Relaxed structures from a DFT study of interstitial H near the interface of Al2O3 on Al0.25Ga0.75N(0001)

They can include metastable forms and reference structures, such as a clean host or a free molecule. Learned potentials proposed many of the starting structures, and made any amorphous part.

A periodic cell (Al142Ga112H9N150O158, net moment 1 μB), relaxed in HSE06:
571
Lattice="11.037 11.47 0 -11.92 11.47 0 -0.3357 -0.4538 23.5157" pbc="T T T"
N -8.433 12.356 0.018
N 3.045 12.356 0.019
N 5.131 14.649 0.048
N -6.347 14.651 0.046
N 2.527 4 0.121
N -0.532 4.795 0.118
N -3.641 5.495 0.074
N 0.797 10.092 0.068
N 2.083 15.469 0.123
N -0.973 16.265 0.12
N -4.081 16.966 0.073
N 0.357 21.562 0.069
N 0.353 1.683 0.207
N 4.707 6.292 0.21
N -4.564 8.593 0.191
N 6.917 8.594 0.19
N -0.089 13.153 0.207
N -3.2 13.869 0.159
N 8.278 13.869 0.159
N 4.264 17.76 0.21
N 1.731 7.083 0.285
N -1.443 7.845 0.33
N -7.537 9.329 0.256
N 3.943 9.33 0.256
N -2.369 10.922 0.331
N 9.111 10.923 0.333
N -5.39 11.634 0.323
N 6.09 11.634 0.324
N 1.289 18.552 0.286
N -1.883 19.315 0.329
Al -6.751 12.93 0.73
Al 4.727 12.929 0.731
Ga 1.737 13.649 0.728
Ga -9.74 13.65 0.726
Ga -4.576 15.19 0.691
Ga 6.902 15.189 0.691
Ga -1.006 3.007 0.755
Ga 1.218 5.255 0.806
Ga -1.912 6 0.81
Ga -4.946 6.764 0.784
Ga -8.916 10.625 0.762
Ga 2.562 10.624 0.762
Ga -0.527 11.34 0.811
Ga -1.448 14.476 0.756
Ga -7.604 15.935 0.77
Ga 3.873 15.934 0.771
Ga 0.776 16.725 0.809
Ga -2.353 17.471 0.812
Ga -5.385 18.235 0.783
Ga -0.967 22.811 0.813
Al 3.482 7.575 0.85
Ga 0.35 8.353 0.855
Ga -2.818 9.093 0.901
Ga 8.663 9.094 0.902
Al -5.82 9.836 0.864
Al 5.66 9.837 0.864
Al -3.642 12.189 0.885
Al 7.837 12.189 0.886
Al 3.04 19.044 0.851
Ga -0.09 19.824 0.857
N -0.969 2.971 2.708
N 4.309 4.492 2.729
N -4.963 6.8 2.739
N 6.516 6.8 2.739
N 3.392 7.562 2.737
N -8.934 10.67 2.724
N 2.544 10.67 2.723
N -6.756 12.865 2.675
N 4.723 12.865 2.676
N -9.772 13.64 2.702
N 1.705 13.64 2.703
N -1.411 14.441 2.71
N -4.529 15.198 2.69
N 6.949 15.197 2.691
N 3.867 15.961 2.731
N 2.95 19.032 2.738
N 1.233 5.303 2.759
N -1.874 6.014 2.765
N 0.386 8.309 2.796
N -2.761 9.091 2.818
N 8.719 9.091 2.818
N -5.826 9.892 2.75
N 5.653 9.892 2.75
N -0.537 11.372 2.753
N 10.943 11.372 2.755
N -3.685 12.154 2.763
N 7.794 12.154 2.764
N 0.791 16.774 2.762
N -2.314 17.485 2.766
N -0.055 19.779 2.798
Ga 2.543 3.977 3.345
Ga -7.617 9.368 3.35
Ga 3.861 9.368 3.348
Al -5.424 11.654 3.339
Al 6.055 11.654 3.339
Al -8.483 12.402 3.337
Al 2.995 12.402 3.338
Ga -6.288 14.665 3.321
Ga 5.19 14.665 3.321
Ga 2.101 15.447 3.347
Ga 0.359 1.699 3.355
Ga -0.536 4.748 3.38
Ga -3.654 5.504 3.358
Ga 4.746 6.285 3.353
Al 1.675 7.046 3.374
Ga -1.417 7.807 3.383
Ga -4.533 8.58 3.407
Ga 6.947 8.58 3.406
Ga 0.802 10.117 3.398
Ga -2.322 10.89 3.394
Ga 9.158 10.89 3.394
Ga -0.083 13.169 3.356
Ga -3.192 13.947 3.355
Ga 8.287 13.947 3.354
Ga -0.977 16.218 3.382
Ga -4.095 16.974 3.358
Ga 4.304 17.754 3.354
Al 1.234 18.516 3.377
Ga -1.858 19.277 3.385
Ga 0.362 21.587 3.4
N -5.403 11.65 5.241
N 6.076 11.65 5.241
N 0.309 1.723 5.313
N -2.699 2.477 5.314
N 2.54 3.977 5.298
N -0.556 4.708 5.34
N -3.672 5.545 5.313
N -6.689 6.315 5.312
N 4.791 6.316 5.31
N 1.661 7.037 5.273
N -1.448 7.839 5.334
N -7.643 9.389 5.301
N 3.836 9.389 5.299
N -10.656 10.128 5.346
N 0.821 10.128 5.344
N -2.31 10.84 5.347
N 9.169 10.84 5.347
N -8.519 12.368 5.255
N 2.959 12.369 5.255
N -0.133 13.193 5.314
N -3.142 13.947 5.314
N -6.279 14.685 5.279
N 5.199 14.685 5.28
N 2.098 15.447 5.3
N -0.997 16.178 5.342
N -4.113 17.016 5.312
N 1.22 18.506 5.276
N -1.888 19.309 5.336
N -4.495 8.563 5.358
N 6.985 8.564 5.357
Ga 2.094 2.192 5.944
Al -0.978 2.959 5.945
Ga -4.067 3.734 5.916
Ga 4.316 4.508 5.889
Ga 1.218 5.255 5.946
Ga -1.878 6.027 5.92
Al -4.952 6.807 5.909
Al 6.527 6.808 5.909
Ga -8.053 7.583 5.915
Ga 3.425 7.584 5.913
Ga 0.343 8.328 5.935
Al -2.748 9.087 5.93
Al 8.731 9.087 5.931
Ga -5.85 9.871 5.915
Ga 5.628 9.87 5.912
Al -8.93 10.634 5.926
Al 2.547 10.633 5.923
Ga -3.639 12.151 5.925
Ga 7.841 12.152 5.923
Ga -6.748 12.901 5.9
Ga 4.73 12.9 5.899
Ga 1.651 13.663 5.945
Al -1.42 14.429 5.946
Ga -4.509 15.205 5.916
Ga 3.874 15.977 5.89
Ga -2.32 17.497 5.922
Ga -0.097 19.799 5.937
Ga -0.092 -0.079 5.962
Ga -0.535 11.39 5.961
Ga 0.777 16.724 5.95
N 4.267 4.5 7.83
N -4.947 6.809 7.798
N 6.532 6.811 7.796
N -2.728 9.101 7.827
N 8.751 9.102 7.828
N -8.911 10.612 7.828
N 2.564 10.61 7.824
N 3.827 15.967 7.832
N -0.057 -0.048 7.92
N 2.058 2.228 7.921
N -0.98 2.907 7.857
N -4.042 3.702 7.869
N 1.247 5.23 7.921
N -1.863 6.014 7.862
N -8.047 7.625 7.869
N 3.43 7.626 7.866
N 0.346 8.318 7.885
N -5.895 9.88 7.863
N 5.584 9.88 7.86
N -0.501 11.422 7.919
N -3.638 12.178 7.884
N 7.842 12.179 7.883
N -6.761 12.919 7.851
N 4.717 12.918 7.851
N 1.614 13.7 7.923
N -1.422 14.377 7.857
N -4.484 15.174 7.869
N 0.808 16.698 7.927
N -2.304 17.484 7.864
N -0.094 19.789 7.886
Ga -6.722 6.3 8.413
Ga 4.757 6.303 8.41
Ga -4.519 8.621 8.437
Ga 6.959 8.622 8.438
Ga -6.295 14.709 8.438
Ga 5.185 14.707 8.437
Al 0.331 1.693 8.54
Al -2.73 2.452 8.458
Al 2.567 3.972 8.471
Ga -0.573 4.721 8.502
Ga -3.639 5.525 8.465
Ga 1.678 7.055 8.504
Ga -1.423 7.796 8.502
Al -7.622 9.381 8.469
Al 3.855 9.382 8.464
Ga -10.668 10.098 8.535
Ga 0.807 10.097 8.533
Ga -2.286 10.888 8.498
Ga 9.195 10.89 8.497
Ga -5.422 11.667 8.505
Ga 6.059 11.665 8.498
Ga -8.521 12.397 8.514
Ga 2.953 12.394 8.507
Al -0.114 13.162 8.542
Al -3.173 13.922 8.457
Al 2.129 15.442 8.477
Ga -1.015 16.19 8.504
Ga -4.082 16.996 8.466
Ga 1.237 18.525 8.506
Ga -1.863 19.266 8.503
N -2.7 2.474 10.341
N -6.71 6.279 10.333
N 4.768 6.287 10.329
N -3.143 13.944 10.337
N 2.641 3.982 10.377
N -3.668 5.538 10.414
N -4.54 8.7 10.371
N 6.938 8.705 10.375
N -7.624 9.415 10.366
N 3.854 9.42 10.361
N -2.264 10.884 10.445
N 9.219 10.889 10.445
N 5.163 14.742 10.375
N -6.319 14.751 10.371
N 2.21 15.452 10.389
N -4.112 17.012 10.416
N 0.307 1.686 10.493
N -0.605 4.702 10.473
N 1.693 7.03 10.479
N -1.418 7.762 10.45
N -10.624 10.048 10.502
N 0.849 10.046 10.499
N -5.46 11.681 10.468
N 6.022 11.681 10.459
N -8.544 12.369 10.486
N 2.927 12.365 10.477
N -0.139 13.154 10.495
N -1.046 16.171 10.476
N 1.252 18.5 10.48
N -1.857 19.234 10.451
Ga -4.073 3.718 10.916
Ga 1.231 5.202 10.889
Ga -4.517 15.188 10.915
Ga 0.792 16.671 10.887
Al -1.018 2.936 11.039
Al 4.366 4.567 10.972
Ga -4.975 6.868 10.955
Ga 6.501 6.872 10.96
Ga -7.982 7.598 10.97
Ga 3.495 7.604 10.966
Ga -2.732 9.109 10.998
Ga 8.75 9.114 10.994
Al -5.884 9.91 10.986
Al 5.591 9.917 10.987
Ga -6.788 13 11.049
Ga 4.684 12.985 11.023
Al -1.466 14.404 11.043
Al 3.942 16.032 10.984
Ga 2.089 2.234 11.064
Ga 0.339 8.257 11.14
Al -8.92 10.607 11.11
Al 2.552 10.603 11.104
Ga -3.638 12.163 11.054
Ga 7.843 12.162 11.053
Ga 1.643 13.701 11.062
Ga -0.099 19.729 11.14
Ga -1.941 6.013 11.168
Ga -11.974 11.293 11.178
Ga -0.502 11.287 11.181
Ga -2.384 17.484 11.164
H -3.589 12.188 12.593
H 7.88 12.188 12.593
O 1.146 4.988 12.72
O -4.874 7.34 12.721
O 6.604 7.365 12.727
O -6.142 9.892 12.727
O 5.324 9.932 12.727
O -4.57 14.823 12.739
O 6.899 14.835 12.749
O -7.273 16.239 12.728
O 0.716 16.46 12.718
O -7.601 7.467 12.773
O 3.879 7.508 12.77
O -2.408 8.956 12.821
O 4.304 13.483 12.847
O 4.295 16.222 12.751
O -2.834 20.444 12.818
O -1.065 2.975 12.867
O -8.878 10.788 12.908
O 2.583 10.788 12.899
O -7.143 13.525 12.859
O -1.513 14.444 12.87
O 1.896 2.428 12.99
O -2.471 6.11 13.005
O 0.234 7.873 13.043
O -0.244 10.725 12.989
O 1.442 13.898 12.988
O -2.918 17.595 13.002
O -0.2 19.349 13.049
O -0.669 22.211 12.988
Al -3.318 7.643 13.554
Al 5.256 14.848 13.626
Al -3.751 19.138 13.552
Al -2.713 2.851 13.746
Al 0.527 3.549 13.663
Al -6.152 8.279 13.691
Al 5.318 8.324 13.688
Al -6.199 14.932 13.666
Al 0.073 15.026 13.66
Al 3.988 6.063 13.788
Al 0.832 6.371 13.783
Al -7.306 10.715 13.832
Al 4.154 10.764 13.84
Al -3.173 14.297 13.755
Al 3.553 17.499 13.799
Al 0.401 17.843 13.78
Al -0.9 9.186 13.941
Al -1.323 20.685 13.933
Al -8.558 13.639 13.975
Al 2.891 13.627 13.98
Al 1.145 11.138 14.181
Al -10.323 11.17 14.191
H -5.466 16.6 14.404
O -0.366 5.371 14.608
O 2.408 6.179 14.647
O -3.201 12.722 14.62
O 8.263 12.752 14.624
O -0.802 16.83 14.595
O 1.969 17.634 14.653
Al -2.145 5.705 14.794
O -4.507 8.552 14.753
O 6.974 8.581 14.751
O -6.368 11.837 14.821
O 5.127 11.874 14.823
O 3.714 14.993 14.846
Al -2.573 17.177 14.775
O -6.367 6.766 14.911
O 5.092 6.825 14.915
O -7.236 9.285 14.863
O 4.242 9.331 14.868
O -7.75 14.995 14.863
O -1.889 7.6 14.99
O 2.692 12.138 14.977
O -8.809 12.167 14.99
O -2.907 15.435 15.036
O -2.341 19.064 14.989
O 0.45 0.807 15.068
O -2.447 3.954 15.05
O 0.754 9.637 15.121
O -1.985 10.182 15.118
O 9.495 10.197 15.113
O 0.025 12.258 15.072
O -5.18 14.307 15.093
O 6.259 14.381 15.085
O 0.314 21.13 15.122
Al -1.728 11.902 15.258
Al 9.738 11.921 15.262
O 0.84 3.357 15.4
Al -4.859 12.513 15.432
Al 6.622 12.558 15.44
O 0.393 14.817 15.396
O -3.952 5.847 15.534
O -4.429 17.321 15.533
Al -3.455 9.525 15.836
Al 8.027 9.546 15.838
Al -4.965 7.231 16.007
Al 6.501 7.28 16.013
Al -3.97 4.137 16.184
Al -4.416 15.562 16.186
Al -0.118 4.743 16.33
Al -0.565 16.201 16.324
Al 2.359 6.345 16.419
O -4.192 10.99 16.409
O 7.294 11.012 16.412
Al -7.398 12.213 16.353
Al 4.095 12.222 16.357
Al 1.906 17.81 16.425
Al 0.557 1.934 16.56
Al -7.452 9.017 16.554
Al 4.024 9.037 16.554
Al 0.117 13.394 16.558
Al -7.565 15.32 16.598
Al 3.916 15.326 16.589
O -8.972 8.092 16.731
O 2.517 8.098 16.731
O -1.16 1.284 16.785
O -1.73 5.688 16.826
Al 0.988 9.101 16.772
O -1.595 12.744 16.779
O -2.194 17.153 16.801
Al 0.547 20.582 16.77
O 0.748 6.134 16.882
Al -1.834 7.465 16.913
O 0.29 17.599 16.875
Al -2.275 18.933 16.911
O -3.491 8.164 16.983
O -5.766 12.773 17.038
O 5.728 12.804 17.041
O -3.938 19.636 16.972
O -8.095 13.724 17.144
O 3.384 13.728 17.134
O -6.172 7.935 17.221
O 5.307 7.962 17.231
O -5.979 15.862 17.233
O 5.492 15.883 17.234
O 3.277 5.113 17.29
O -0.672 8.77 17.303
O -7.533 10.646 17.297
O 3.958 10.664 17.305
O 2.825 16.576 17.289
O -1.117 20.245 17.296
O -0.201 3.413 17.557
O -0.644 14.876 17.553
O -2.984 3.7 17.669
O -3.419 15.158 17.666
Al -4.748 11.736 17.93
Al 6.735 11.752 17.934
Al -1.86 2.385 17.956
O -10.409 12.798 18.004
O 1.075 12.796 18.002
Al -2.299 13.84 17.952
O -9.921 9.801 18.363
O 1.563 9.8 18.361
Al -2.398 5.241 18.563
O -3.425 12.561 18.645
Al -2.841 16.703 18.556
O 8.054 12.574 18.655
Al -8.653 13.701 18.819
Al 2.82 13.7 18.811
O -2.197 18.568 18.847
O -1.753 7.112 18.868
Al -6.418 7.579 18.945
Al 5.061 7.587 18.952
Al -1.199 9.204 18.978
Al -1.635 20.687 18.971
O -5.577 10.691 19.088
O 5.907 10.705 19.092
Al -10.397 11.385 19.104
Al 1.08 11.38 19.103
Al -6.031 16.012 19.055
Al 5.445 16.013 19.054
O 2.107 3.592 19.219
Al 2.927 5.22 19.245
O -2.796 10.01 19.225
O 8.685 10.013 19.216
Al -7.398 10.562 19.211
Al 4.086 10.571 19.219
O -0.634 10.919 19.185
O 1.662 15.058 19.218
Al 2.482 16.686 19.247
O -1.074 22.397 19.186
Al 0.279 3.365 19.339
O 4.651 5.92 19.299
O -7.745 8.725 19.264
O 3.737 8.734 19.271
Al -0.167 14.83 19.338
O 4.202 17.386 19.303
O 1.685 6.563 19.365
O 1.238 18.028 19.358
O -0.921 2.064 19.487
O -0.838 4.84 19.504
Al 1.94 8.367 19.53
O -8.525 11.989 19.473
O 2.955 11.993 19.475
O -1.363 13.526 19.483
O -7.136 14.664 19.537
O 4.34 14.662 19.533
O -1.28 16.306 19.494
Al 1.494 19.832 19.526
O -3.954 5.114 19.579
Al -2.075 11.855 19.572
Al 9.407 11.866 19.572
O -4.392 16.581 19.574
Al -0.186 6.571 19.697
Al -4.372 9.594 19.73
Al 7.11 9.603 19.731
Al -0.632 18.037 19.688
O -4.996 8.007 19.814
O 6.487 8.016 19.813
O 0.115 8.426 19.96
O -0.333 19.891 19.951
O -10.34 11.121 21.022
O 1.139 11.121 21.021
O 0.543 3.529 21.222
O 3.044 5.036 21.176
O -7.503 10.523 21.191
O 3.98 10.529 21.195
O -5.213 13.473 21.229
O 6.264 13.472 21.23
O 0.099 14.997 21.221
O 2.597 16.506 21.177
O -9.442 8.584 21.346
O 2.042 8.587 21.35
O -2.639 11.993 21.295
O 8.842 11.995 21.295
O -8.521 13.668 21.429
O 2.958 13.67 21.433
Al -6.702 14.325 21.422
Al 4.775 14.324 21.421
O 5.342 16.147 21.427
O -6.133 16.15 21.426
O -2.552 3.764 21.482
Al -3.898 5.041 21.518
O -0.672 6.285 21.461
O -4.251 9.667 21.5
O 7.234 9.671 21.501
O -2.992 15.233 21.482
Al -4.336 16.512 21.518
O -1.118 17.752 21.454
O -3.471 6.839 21.611
O -6.668 7.553 21.604
O 4.815 7.556 21.602
O -1.462 9.193 21.629
Al 0.469 9.516 21.633
Al -8.742 11.84 21.55
Al 2.736 11.843 21.551
O -3.91 18.31 21.608
O -1.9 20.665 21.629
Al 0.027 20.988 21.634
Al -0.894 4.463 21.715
Al -1.335 15.931 21.719
Al 2.236 3.554 21.752
Al -4.866 7.986 21.762
Al 6.617 7.99 21.761
Al -3.597 13.506 21.779
Al 7.881 13.507 21.779
Al 1.792 15.022 21.754
Al 4.463 5.81 21.859
Al -7.82 8.918 21.904
Al 3.663 8.921 21.905
Al 4.017 17.278 21.858
Al -1.86 7.456 22.019
Al -2.74 10.389 22.028
Al 8.743 10.392 22.03
Al -2.299 18.926 22.018
H 0.011 1.207 22.703
H -0.432 12.678 22.703
H 1.364 6.654 22.782
H -5.697 11.159 22.815
H 5.782 11.161 22.816
H 0.923 18.122 22.783
